Relaxed structures: amorphous SiO2/HfO2 with an oxide layer of 75% P and 25% Mg

Each slab has the added oxide between SiO2 below and HfO2 above. Learned potentials melted, quenched and relaxed it. DFT then relaxed only its middle, for up to 12 steps.

A slab (Hf24Mg2O113P6Si24), relaxed in r2SCAN:
169
Lattice="10.5 0 0 0 10.5 0 0 0 30" pbc="T T F"
O 4.267 8.167 5.34
O 5.078 5.465 5.393
O 4.216 2.88 5.468
O 3.462 0.288 5.583
O 9.48 2.924 5.78
O 6.843 3.628 5.832
O 1.594 2.156 5.862
Si 5.203 6.975 6.019
O 1.657 8.867 5.979
Si 3.172 1.799 6.139
Si 5.261 3.991 6.093
O 6.788 7.422 6.121
Si 3.259 9.254 6.09
O 10.28 0.239 6.215
O 8.656 5.58 6.302
Si 0.085 1.847 6.411
Si 8.335 3.964 6.407
O 9.494 8.159 6.351
Si 0.212 9.227 6.702
Si 8.275 7.118 6.783
O 4.516 6.729 7.459
O 3.427 1.845 7.75
O 4.916 3.97 7.705
O 3.715 9.208 7.66
O 0.013 2.103 8.013
O 8.313 3.641 7.987
O 0.502 9.185 8.321
O 8.092 7.309 8.403
Si 3.869 7.798 8.458
Si 4.4 2.756 8.679
Si 9.313 2.744 8.881
O 2.362 7.375 8.886
O 5.733 1.923 9.074
O 8.284 1.678 9.563
Si 8.617 7.271 9.933
O 4.38 8.325 9.933
Si 0.391 9.342 9.915
O 10.156 3.449 9.999
O 3.669 2.972 10.094
O 10.05 7.964 10.228
Si 6.875 2.098 10.264
O 8.643 5.685 10.257
O 0.815 5.751 10.338
Si 2.222 6.513 10.286
O 1.934 9.647 10.383
O 3.413 5.419 10.474
O 10.023 10.459 10.694
O 7.237 3.6 10.903
Si 0.306 4.404 11.05
O 7.526 7.889 10.957
Si 3.211 8.858 11.002
Si 3.21 4.003 11.216
O 6.369 1.284 11.548
Si 8.121 4.8 11.511
O 2.455 7.504 11.542
O 1.665 3.77 11.636
O 9.65 4.511 12.225
O 3.911 9.675 12.188
Si 9.939 0.143 12.322
O 7.259 5.73 12.496
Si 7.152 7.365 12.461
O 0.691 1.116 12.703
O 4 3.896 12.657
O 8.49 0.659 12.783
O 5.642 7.794 12.771
O 10.332 9.223 13.033
Si 6.929 1.091 13.101
Si 4.987 9.169 13.301
O 8.142 7.993 13.536
O 6.075 10.28 13.633
O 3.552 1.733 13.926
P 3.488 3.251 14.002
O 6.744 2.311 14.09
Si 9.65 8.173 14.074
O 1.95 3.477 14.159
Mg 0.274 4.836 14.21
O 10.402 6.729 14.19
Hf 1.523 1.279 14.432
O 4.09 8.635 14.572
O 9.586 3.528 14.952
O 10.035 1.031 15.076
O 4.177 3.848 15.214
O 2.324 10.203 15.32
O 9.844 8.635 15.616
Mg 6.201 3.333 15.668
P 3.143 8.984 15.735
P 9.925 2.354 15.818
O 1.241 5.33 15.951
O 2.205 7.85 16.079
O 7.163 7.554 16.166
O 0.963 2.445 16.284
Hf 0.297 7.093 16.392
O 6.687 5.066 16.527
O 9.035 5.874 16.917
P 7.476 6.306 16.854
O 4.045 9.247 16.943
O 9.015 2.295 17.026
Hf 2.208 3.997 16.97
O 5.735 2.204 17.276
O 3.262 2.3 17.77
O 3.583 5.05 18.16
P 4.662 2.087 18.311
O 0.207 7.086 18.442
O 0.957 4.252 18.459
O 7.459 6.639 18.524
O 1.957 10.19 18.6
O 7.605 3.909 18.764
O 7.766 0.358 18.867
Hf 3.646 9.33 18.901
Hf 8.682 2.114 18.968
O 4.769 0.661 19.054
Hf 9.281 5.444 19.099
O 3.103 7.245 19.187
O 4.903 3.031 19.531
P 3.627 5.809 19.46
O 0.012 1.643 19.61
O 5.377 8.843 19.914
O 5.083 5.833 20.038
O 9.513 3.696 20.122
Hf 6.546 0.085 20.268
Hf 1.156 0.207 20.326
Hf 0.984 3.563 20.343
Hf 6.475 3.947 20.321
Hf 6.678 7.374 20.285
Hf 1.038 7.534 20.251
O 10.478 9.105 20.514
O 2.692 5.257 20.576
O 0.052 5.824 20.628
O 7.347 2.079 20.747
O 2.257 2.033 20.849
O 7.714 5.623 20.814
O 7.703 8.986 20.844
O 2.62 9.121 20.829
O 1.288 0.31 22.459
O 6.538 0.307 22.46
O 1.288 3.808 22.461
O 6.536 3.81 22.461
O 1.288 7.31 22.459
O 6.538 7.305 22.459
O 3.816 0.31 22.66
O 9.068 0.306 22.659
O 3.816 3.812 22.66
O 9.066 3.804 22.66
O 3.817 7.31 22.658
O 9.067 7.307 22.657
Hf 2.705 2.061 22.944
Hf 7.955 2.055 22.945
Hf 2.705 5.561 22.945
Hf 7.956 5.556 22.944
Hf 2.705 9.059 22.944
Hf 7.956 9.058 22.944
Hf 0.044 0.305 24.047
Hf 5.291 0.308 24.047
Hf 0.042 3.804 24.047
Hf 5.29 3.809 24.048
Hf 0.041 7.306 24.046
Hf 5.293 7.308 24.046
O 1.339 2.057 24.417
O 6.586 2.057 24.416
O 1.339 5.559 24.418
O 6.59 5.561 24.419
O 1.339 9.057 24.417
O 6.588 9.06 24.416
O 4.145 2.062 24.472
O 9.398 2.055 24.472
O 4.148 5.562 24.471
O 9.399 5.556 24.469
O 4.147 9.058 24.471
O 9.398 9.056 24.471

A slab (Hf24Mg2O113P6Si24), relaxed in r2SCAN:
169
Lattice="10.5 0 0 0 10.5 0 0 0 30" pbc="T T F"
O 6.141 0.869 5.317
O 4.824 8.987 5.438
O 6.362 3.542 5.544
O 5.346 5.989 5.496
O 8.602 1.873 5.604
O 3.577 0.885 5.938
Si 7.016 2.098 5.944
Si 4.957 0.007 6.045
O 0.947 1.643 6.078
O 10.083 3.88 6.067
O 9.335 6.486 6.128
Si 5.143 7.518 6.105
O 1.465 5.712 6.172
Si 9.977 2.309 6.413
Si 5.979 4.816 6.474
Si 10.425 5.354 6.624
O 6.708 7.78 6.586
O 1.809 9.721 6.73
Si 2.174 0.802 6.758
Si 7.979 6.825 7.004
O 3.753 7.246 6.969
O 7.331 5.355 7.193
Si 2.366 6.455 7.323
O 6.782 2.084 7.557
O 5.356 10.391 7.643
O 5.014 4.557 7.754
O 1.222 7.476 7.868
O 9.706 1.882 7.96
Si 1.21 9.049 8.078
O 10.347 5.186 8.239
O 8.545 7.534 8.323
Si 6.513 0.741 8.414
O 2.41 1.189 8.354
O 2.702 5.34 8.45
O 10.334 9.829 8.353
O 7.905 10.429 8.433
Si 9.359 0.531 8.794
Si 4.13 4.897 9.071
O 2.112 9.39 9.407
Si 2.449 0.436 9.804
Si 10.208 4.871 9.784
O 6.158 1.1 9.938
O 4.536 6.228 9.943
Si 8.368 7.11 9.873
O 4.115 3.677 10.122
O 8.799 5.561 10.203
O 9.388 0.959 10.336
O 10.378 3.377 10.258
O 6.842 7.146 10.339
O 3.813 0.399 10.657
O 1.422 1.253 10.71
O 9.245 8.145 10.728
O 0.762 5.755 10.754
Si 10.484 1.935 11.065
Si 5.62 6.468 11.128
Si 5.234 0.861 11.239
Si 4.668 3.783 11.666
O 5.819 4.955 11.738
O 5.159 2.287 12.05
O 5.822 10.197 12.216
Si 0.381 5.8 12.289
O 5.303 7.56 12.308
Si 9.301 8.394 12.342
O 10.336 2.115 12.604
O 3.482 4.352 12.618
O 10.241 9.527 12.777
O 9.943 6.889 12.891
O 7.753 8.419 12.868
Si 6.194 8.793 12.93
O 0.961 4.657 13.166
Mg 0.148 0.615 13.733
Si 2.358 3.943 13.718
O 2.524 2.465 14.187
O 5.877 8.896 14.569
O 1.613 10.216 14.732
O 9.178 0.761 14.99
O 2.508 4.91 15.073
O 4.755 0.567 15.159
O 3.622 8.849 15.501
Mg 3.929 2.256 15.569
P 5.024 9.676 15.605
P 2.258 9.556 15.863
O 8.133 2.738 16.143
O 5.641 3.063 16.215
P 8.724 1.234 16.307
O 1.448 8.261 16.338
P 2.156 4.496 16.54
O 9.857 6.884 16.694
O 0.63 4.489 16.782
O 7.555 0.407 16.872
O 2.807 3.193 16.915
P 6.892 3.263 16.984
O 5.47 9.532 17.048
O 2.527 10.45 17.065
O 9.842 1.387 17.338
O 7.222 4.729 17.33
P 0.198 7.977 17.262
O 2.752 5.669 17.351
O 10.059 9.278 17.649
Hf 10.092 5.344 18.329
O 6.974 2.505 18.35
Hf 6.436 0.296 18.587
O 0.794 7.278 18.567
O 4.736 1.541 18.728
O 1.328 1.809 18.935
O 4.836 4.306 18.892
Hf 2.997 0.571 18.966
O 8.361 6.519 18.956
O 4.961 6.773 18.96
Hf 10.264 0.382 19.07
Hf 6.558 5.447 19.163
O 9.252 3.878 19.338
Hf 3.26 5.508 19.269
O 8.309 0.706 19.414
O 1.216 4.835 19.469
O 1.563 9.787 19.616
O 6.781 9.06 19.736
O 4.263 9.697 19.653
Hf 8.178 2.536 20.337
Hf 4.889 2.859 20.352
Hf 8.348 7.901 20.409
Hf 5.009 8.124 20.398
O 9.827 9.244 20.402
Hf 1.385 3.035 20.464
Hf 1.066 8.088 20.485
O 6.686 4.031 20.578
O 3.186 4.075 20.73
O 2.992 7.073 20.715
O 3.047 1.593 20.849
O 6.389 1.467 20.872
O 10.131 1.742 20.88
O 6.609 6.766 20.937
O 10.08 6.751 20.949
O 1.3 2.729 22.545
O 4.793 2.731 22.543
O 8.301 2.728 22.541
O 1.299 7.978 22.54
O 4.793 7.98 22.54
O 8.301 7.979 22.537
O 1.303 0.202 22.734
O 4.801 0.205 22.733
O 8.303 0.203 22.735
O 1.304 5.45 22.735
O 4.801 5.454 22.734
O 8.303 5.452 22.729
Hf 3.051 1.323 23.027
Hf 6.553 1.32 23.026
Hf 10.053 1.32 23.027
Hf 3.051 6.571 23.026
Hf 6.554 6.57 23.021
Hf 10.054 6.569 23.022
Hf 1.303 3.985 24.128
Hf 4.801 3.988 24.126
Hf 8.304 3.986 24.122
Hf 1.302 9.233 24.124
Hf 4.801 9.237 24.124
Hf 8.303 9.233 24.122
O 3.051 2.695 24.499
O 6.551 2.696 24.494
O 10.053 2.693 24.497
O 6.555 5.136 24.549
O 3.049 7.945 24.495
O 6.552 7.944 24.489
O 10.051 7.941 24.492
O 3.054 5.137 24.556
O 10.051 5.135 24.551
O 3.053 10.386 24.553
O 6.552 10.384 24.552
O 10.053 10.383 24.554

A slab (Hf24Mg2O113P6Si24), relaxed in r2SCAN:
169
Lattice="10.5 0 0 0 10.5 0 0 0 30" pbc="T T F"
O 1.266 4.502 5.371
O 9.204 5.132 5.548
O 0.423 7.21 5.479
O 2.024 1.841 5.696
O 6.231 4.824 5.735
O 7.524 7.031 5.804
O 1.295 9.807 5.764
Si 0.225 5.643 5.935
O 9.134 9.117 5.919
O 6.347 9.361 5.885
O 3.734 3.728 6.079
Si 7.704 5.474 6.142
Si 2.143 3.384 6.2
Si 0.193 8.676 6.204
O 3.873 10.435 6.288
Si 2.305 0.413 6.429
Si 7.675 8.526 6.366
Si 4.957 4.532 6.764
Si 5.14 9.681 6.961
O 4.251 5.845 7.402
O 0.579 5.734 7.529
O 1.551 3.405 7.741
O 7.866 5.01 7.691
O 4.654 8.32 7.7
O 0.396 8.59 7.796
O 2.048 0.667 8.013
O 5.615 3.677 7.981
O 7.579 8.41 7.991
O 5.914 10.472 8.162
O 7.849 2.363 8.43
Si 7.139 3.821 8.51
Si 4.088 7.032 8.49
Si 1.022 4.642 8.653
O 2.556 7.418 8.84
Si 7.001 9.549 8.986
Si 1.189 8.236 9.144
O 8.237 0.043 9.404
Si 2.343 0.393 9.589
O 10.243 4.69 9.681
Si 7.821 1.526 9.823
O 2.222 4.843 9.755
O 4.838 6.583 9.819
O 3.929 0.285 9.971
O 7.104 4.371 10.037
O 0.103 7.366 9.977
O 1.593 9.526 9.994
O 6.463 8.9 10.319
O 6.269 1.661 10.357
O 1.724 1.516 10.575
Si 10.189 5.993 10.684
Si 4.933 1.047 11.007
O 8.818 2.115 10.957
Si 2.171 4.893 11.391
Si 7.441 5.055 11.449
O 8.749 6.023 11.372
Si 4.756 6.418 11.403
O 3.989 2.158 11.728
O 3.626 5.378 11.845
O 0.878 5.823 11.823
O 6.244 6.05 11.903
Si 2.386 2.041 11.963
O 4.39 7.859 12.13
O 1.857 3.533 12.168
Mg 6.253 8.734 12.166
O 5.47 0.154 12.256
Si 8.493 2.489 12.505
O 7.666 3.886 12.537
O 7.705 1.259 13.14
O 1.963 1.093 13.223
O 9.907 2.735 13.274
Si 6.373 0.472 13.622
O 2.422 7.278 13.594
P 3.814 7.784 13.714
Mg 0.741 6.555 13.982
O 6.691 9.442 14.002
O 4.881 6.87 14.307
O 4.007 9.149 14.313
O 0.277 4.801 14.424
P 10.349 3.408 14.64
P 1.506 1.082 14.743
O 5.631 1.373 14.693
O 9.818 7.535 14.665
O 0.214 0.333 14.926
O 1.187 2.621 15.017
O 7.373 7.138 15.003
O 2.626 0.661 15.628
O 9.252 3.184 15.629
P 8.694 7.521 15.667
Hf 5.766 8.261 15.678
O 8.526 9.002 16.217
Si 5.726 1.224 16.328
O 3.943 7.734 16.567
O 1.309 8.92 16.62
O 5.245 10.167 16.607
O 4.515 2.26 16.774
O 7.149 1.662 16.872
O 8.927 6.664 16.913
Hf 10.187 9.957 16.863
Hf 3.093 9.58 17.046
O 6.246 7.341 17.448
Hf 8.644 2.944 17.636
O 4.401 4.662 17.552
O 9.939 1.284 17.734
P 4.401 3.207 18.006
O 10.173 4.074 18.264
O 7.478 4.471 18.327
Hf 4.369 6.676 18.253
O 2.337 0.087 18.556
Hf 7.69 6.482 18.594
O 3.093 2.882 18.733
O 2.312 6.275 18.76
O 10.137 9.53 18.821
O 5.583 2.814 18.904
O 3.859 8.493 19.005
O 10.239 6.543 19.385
O 5.818 5.997 19.581
Hf 10.121 1.015 19.803
O 8.725 2.555 19.785
P 1.233 6.544 19.776
O 7.988 7.824 19.979
Hf 6.379 4.173 20.221
Hf 9.985 4.173 20.175
Hf 2.829 9.681 20.233
O 0.94 2.621 20.482
O 1.393 7.908 20.485
Hf 9.631 8.618 20.497
O 4.015 0.736 20.745
Hf 3.031 2.625 20.733
O 4.461 4.092 20.834
O 8.186 5.105 20.791
O 1.242 5.352 20.806
O 8.709 10.462 20.766
O 1.042 10.478 20.922
O 2.859 3.981 22.499
O 6.363 3.972 22.502
O 9.859 3.976 22.499
O 2.854 9.227 22.499
O 6.36 9.223 22.504
O 9.851 9.226 22.502
O 6.36 1.248 22.707
O 2.859 1.251 22.7
O 9.857 1.251 22.703
O 2.857 6.503 22.684
O 6.356 6.497 22.692
O 9.854 6.501 22.689
Hf 1.106 0.137 22.988
Hf 4.607 0.137 22.994
Hf 8.108 0.134 22.995
Hf 1.106 5.386 22.977
Hf 4.605 5.384 22.982
Hf 8.106 5.382 22.982
Hf 2.859 2.723 24.085
Hf 6.361 2.719 24.089
Hf 9.861 2.722 24.087
Hf 2.856 7.967 24.078
Hf 6.357 7.964 24.082
Hf 9.855 7.965 24.081
O 1.108 4.011 24.45
O 1.11 1.571 24.516
O 4.609 1.571 24.521
O 8.111 1.569 24.523
O 4.606 4.01 24.454
O 8.111 4.009 24.457
O 1.107 6.815 24.504
O 4.604 6.815 24.508
O 8.106 6.813 24.509
O 1.102 9.256 24.453
O 4.602 9.255 24.457
O 8.105 9.253 24.462

A slab (Hf24Mg2O113P6Si24), relaxed in r2SCAN:
169
Lattice="10.5 0 0 0 10.5 0 0 0 30" pbc="T T F"
O 4.432 2.27 5.296
O 1.666 3.479 5.413
O 6.175 0.134 5.581
O 9.395 3.806 5.64
O 7.003 2.709 5.714
Si 5.783 1.675 6.023
Si 3.135 2.977 6.029
O 8.606 9.774 5.965
O 6.801 7.912 6.238
O 7.207 5.324 6.256
O 0.163 8.031 6.288
Si 0.353 3.848 6.364
Si 7.929 3.869 6.367
Si 7.053 9.508 6.407
O 0.58 0.2 6.521
O 3.737 4.37 6.594
O 2.503 6.864 6.741
Si 10.016 9.482 6.704
O 2.725 1.775 7.034
O 0.433 5.36 6.981
Si 6.63 6.561 7.143
Si 0.928 6.899 7.194
Si 3.577 5.791 7.34
O 5.041 6.431 7.431
Si 1.262 1.297 7.524
O 0.365 2.667 7.511
O 5.627 1.62 7.657
O 8.175 3.65 7.953
O 6.676 9.743 7.98
O 9.646 9.429 8.272
O 7.392 6.573 8.587
Si 6.426 0.661 8.715
O 0.65 7.372 8.749
O 2.892 5.455 8.771
O 1.536 0.612 8.953
O 7.923 1.244 8.978
Si 8.213 2.791 9.306
Si 10.193 8.502 9.476
O 5.585 0.401 10.05
Si 8.012 6.554 10.081
O 9.574 2.9 10.193
O 8.936 7.863 10.249
Si 1.585 0.057 10.438
O 7.007 3.272 10.356
Si 2.945 5.276 10.388
O 9.006 5.329 10.46
O 2.514 3.721 10.597
O 0.432 9.428 10.588
O 2.982 9.791 10.616
O 4.657 7.91 10.908
O 4.402 5.413 11.094
O 1.925 6.373 11.11
O 6.837 6.451 11.145
Si 9.53 4.077 11.317
O 1.599 1.344 11.397
Si 5.287 0.776 11.592
O 4.166 1.929 11.617
Si 2.666 2.521 11.676
Si 5.329 6.634 11.682
Si 3.756 8.941 11.732
Si 7.021 2.924 11.943
O 0.358 4.405 12.101
O 6.718 1.348 12.162
O 8.457 3.526 12.511
O 4.763 10.012 12.477
Si 1.696 6.982 12.616
O 2.678 8.262 12.754
O 5.908 3.631 12.867
O 2.394 3.15 13.148
O 0.153 7.493 13.056
O 5.353 6.942 13.233
Si 1.294 4.291 13.441
O 0.033 1.338 13.6
O 2.046 5.746 13.615
O 8.838 5.987 13.94
P 9.561 7.307 14.192
O 8.463 8.38 14.244
P 5.579 3.354 14.386
O 4.482 4.413 14.617
Mg 6.429 7.805 14.556
O 5.11 1.945 14.677
O 0.324 4.082 14.657
P 10.306 1.296 15.046
Hf 8.882 4.131 14.959
O 6.844 3.742 15.197
O 6.446 9.705 15.395
O 9.074 2.12 15.533
Mg 4.825 0.206 15.612
O 10.278 7.334 15.55
O 10.099 10.413 15.707
O 1.108 1.918 15.813
O 3.282 9.564 15.918
O 5.737 6.699 16.14
Hf 4.035 5.552 16.151
O 2.868 7.125 16.172
Hf 8.194 9.843 16.206
O 2.662 3.888 16.428
O 9.204 5.041 16.59
P 1.736 2.803 16.913
P 3.033 8.475 16.916
O 8.072 8.219 17.219
Hf 9.631 6.742 17.391
O 2.601 1.605 17.538
O 4.747 0.36 17.789
O 1.797 8.658 17.8
O 4.283 8.304 17.909
O 7.95 0.265 18.031
O 0.774 3.291 17.95
O 4.641 5.448 18.075
Hf 6.097 6.961 18.135
O 4.688 2.767 18.256
O 7.887 6.101 18.35
O 0.842 6.156 18.304
P 3.903 1.496 18.391
O 9.858 8.282 19.338
Hf 7.839 1.757 19.441
O 9.136 3.255 19.363
O 6.391 8.506 19.471
Hf 1.052 4.555 19.633
Hf 4.647 4.25 19.734
Hf 1.379 7.773 19.66
Hf 8.274 9.383 19.687
Hf 4.64 9.616 19.677
O 3.514 0.938 19.767
O 6.534 3.312 19.834
O 2.77 3.587 19.84
Hf 8.009 4.794 19.831
O 6.361 0.505 20.234
O 9.293 0.581 20.214
O 6.093 5.841 20.162
O 2.414 6.08 20.235
O 2.955 8.766 20.188
O 9.806 5.687 20.303
O 0.979 4.586 21.846
O 4.478 4.589 21.844
O 7.988 4.588 21.846
O 0.98 9.836 21.845
O 4.482 9.84 21.845
O 7.988 9.836 21.846
O 0.98 1.865 22.041
O 4.476 1.867 22.038
O 7.977 1.865 22.043
O 0.976 7.114 22.045
O 4.476 7.116 22.042
O 7.974 7.114 22.044
Hf 2.728 0.753 22.329
Hf 6.226 0.755 22.33
Hf 9.728 0.751 22.329
Hf 2.725 6.004 22.331
Hf 6.224 6.003 22.332
Hf 9.726 6.001 22.332
Hf 0.979 3.338 23.43
Hf 4.477 3.339 23.429
Hf 7.98 3.338 23.43
Hf 0.977 8.589 23.431
Hf 4.477 8.589 23.43
Hf 7.977 8.588 23.431
O 2.727 4.634 23.803
O 6.228 4.632 23.801
O 9.73 4.633 23.805
O 2.727 9.884 23.802
O 6.229 9.883 23.8
O 9.729 9.882 23.803
O 2.729 2.192 23.855
O 6.225 2.193 23.854
O 9.729 2.192 23.853
O 2.728 7.444 23.856
O 6.223 7.442 23.858
O 9.725 7.442 23.855

A slab (Hf24Mg2O113P6Si24), relaxed in r2SCAN:
169
Lattice="10.5 0 0 0 10.5 0 0 0 30" pbc="T T F"
O 7.487 4.775 5.283
O 4.785 4.361 5.392
O 6.222 2.207 5.555
O 9.976 4.324 5.716
O 9.567 6.902 5.748
O 2.153 3.563 5.752
Si 6.265 3.812 5.841
O 0.274 1.742 6.042
Si 8.825 5.439 6.045
O 1.538 8.068 5.968
O 9.984 9.557 6.137
O 6.051 10.086 6.115
O 8.296 1.01 6.208
Si 0.625 3.317 6.286
Si 3.409 4.463 6.275
O 2.889 5.972 6.296
O 4.306 8.141 6.372
Si 6.728 1.001 6.538
Si 10.488 8.053 6.486
Si 9.77 0.587 6.629
Si 2.859 7.511 6.736
Si 5.507 8.925 7.118
O 6.395 3.799 7.461
O 8.242 5.737 7.532
O 6.797 7.999 7.556
O 0.604 3.731 7.84
O 3.838 4.085 7.809
O 0.049 7.833 8.137
O 9.853 0.628 8.236
O 6.477 1.127 8.166
Si 7.15 6.618 8.349
O 2.609 7.785 8.32
O 4.895 9.647 8.436
Si 5.287 4.387 8.471
O 5.663 5.964 8.537
Si 5.243 0.564 9.186
Si 1.264 7.951 9.204
Si 0.323 3.944 9.351
Si 0.159 0.288 9.611
O 1.478 1.212 9.604
O 3.979 1.622 9.565
O 9.661 2.882 9.677
O 10.169 5.369 9.683
O 8.002 7.008 9.679
O 1.853 3.706 9.915
O 0.84 9.347 9.891
O 5.652 3.802 9.972
Si 2.549 2.228 10.21
O 1.549 6.906 10.404
Si 8.914 5.995 10.555
O 5.661 0.056 10.706
O 9.63 0.608 10.835
O 7.995 4.759 10.915
Si 9.181 2.163 11.033
Si 6.75 3.778 11.24
O 7.594 2.324 11.272
Si 0.907 6.45 11.822
O 9.786 6.652 11.783
O 2.396 2.394 11.852
O 3.481 9.389 11.864
O 10.184 2.835 12.139
O 6.734 6.885 12.104
Si 4.946 10.082 12.062
O 1.306 4.942 12.312
Si 1.19 3.326 12.503
O 6.146 4.064 12.655
O 4.245 7.082 12.733
O 1.614 7.513 12.851
Si 3.051 8.205 12.916
O 4.687 0.934 12.991
O 5.787 9.036 13.035
P 5.774 7.405 13.062
O 1.199 3.04 14.123
O 1.622 0.535 14.223
P 5.049 1.562 14.345
O 3.253 8.803 14.404
Mg 6.127 4.579 14.469
O 5.936 6.88 14.523
O 6.514 1.186 14.623
O 4.779 2.991 14.575
P 0.883 1.662 14.813
O 9.821 1.446 14.865
O 4.144 0.76 15.46
Hf 8.136 0.69 15.717
O 8.416 9.284 15.722
Si 3.434 9.696 15.696
O 7.53 4.339 16.14
O 1.302 1.984 16.292
Mg 5.364 7.407 16.372
O 2.001 9.727 16.504
O 9.124 6.235 16.651
O 4.527 9.117 16.684
O 4.515 5.672 16.768
P 8.615 4.849 17.066
O 4.564 3.19 17.173
O 9.856 3.939 17.193
Hf 8.694 8.132 17.231
O 6.657 0.505 17.282
O 8.95 1.324 17.438
Hf 4.832 1.283 17.593
O 0.229 8.403 17.607
O 6.852 7.364 17.706
P 4.283 4.579 17.768
Hf 0.162 2.225 17.863
P 1.34 9.401 17.856
O 2.901 4.54 18.412
O 0.806 0.228 18.455
O 3.309 0.809 18.575
O 8.146 4.955 18.587
O 8.583 9.53 18.706
O 5.353 4.704 18.931
O 2.342 8.853 18.859
Hf 7.663 0.866 19.071
O 5.89 1.891 19.351
Hf 6.582 6.471 19.476
O 1.109 2.689 19.559
O 8.869 2.345 19.754
O 4.948 7.442 19.964
Hf 2.188 0.876 20.206
O 2.038 6.495 20.182
O 8.26 7.244 20.203
Hf 2.085 4.474 20.324
Hf 8.894 4.126 20.457
Hf 3.167 8.026 20.504
Hf 5.161 3.374 20.643
Hf 9.069 9.037 20.619
O 3.426 2.46 20.664
O 7.579 10.331 20.895
O 7.034 4.742 20.962
O 0.142 4.83 20.99
O 0.281 10.122 20.992
O 3.441 10.061 21.039
O 3.902 4.903 21.097
O 1.981 3.594 22.672
O 5.484 3.591 22.671
O 8.979 3.593 22.669
O 1.986 8.844 22.676
O 5.479 8.842 22.67
O 8.98 8.842 22.673
O 1.981 0.872 22.868
O 5.479 0.87 22.869
O 8.981 0.869 22.867
O 1.982 6.122 22.867
O 5.482 6.119 22.864
O 8.982 6.121 22.867
Hf 0.231 5.009 23.154
Hf 3.731 5.007 23.153
Hf 7.23 5.007 23.153
Hf 0.231 10.259 23.157
Hf 3.73 10.257 23.158
Hf 7.229 10.257 23.155
Hf 1.981 2.345 24.257
Hf 5.481 2.345 24.257
Hf 8.98 2.345 24.254
Hf 1.983 7.593 24.259
Hf 5.482 7.594 24.255
Hf 8.982 7.594 24.258
O 0.228 3.641 24.628
O 3.732 3.64 24.629
O 7.231 3.641 24.631
O 0.23 8.89 24.632
O 3.734 8.889 24.635
O 7.228 8.891 24.629
O 0.23 1.2 24.681
O 3.729 1.198 24.683
O 7.231 1.199 24.679
O 0.232 6.448 24.681
O 3.733 6.446 24.68
O 7.232 6.448 24.679
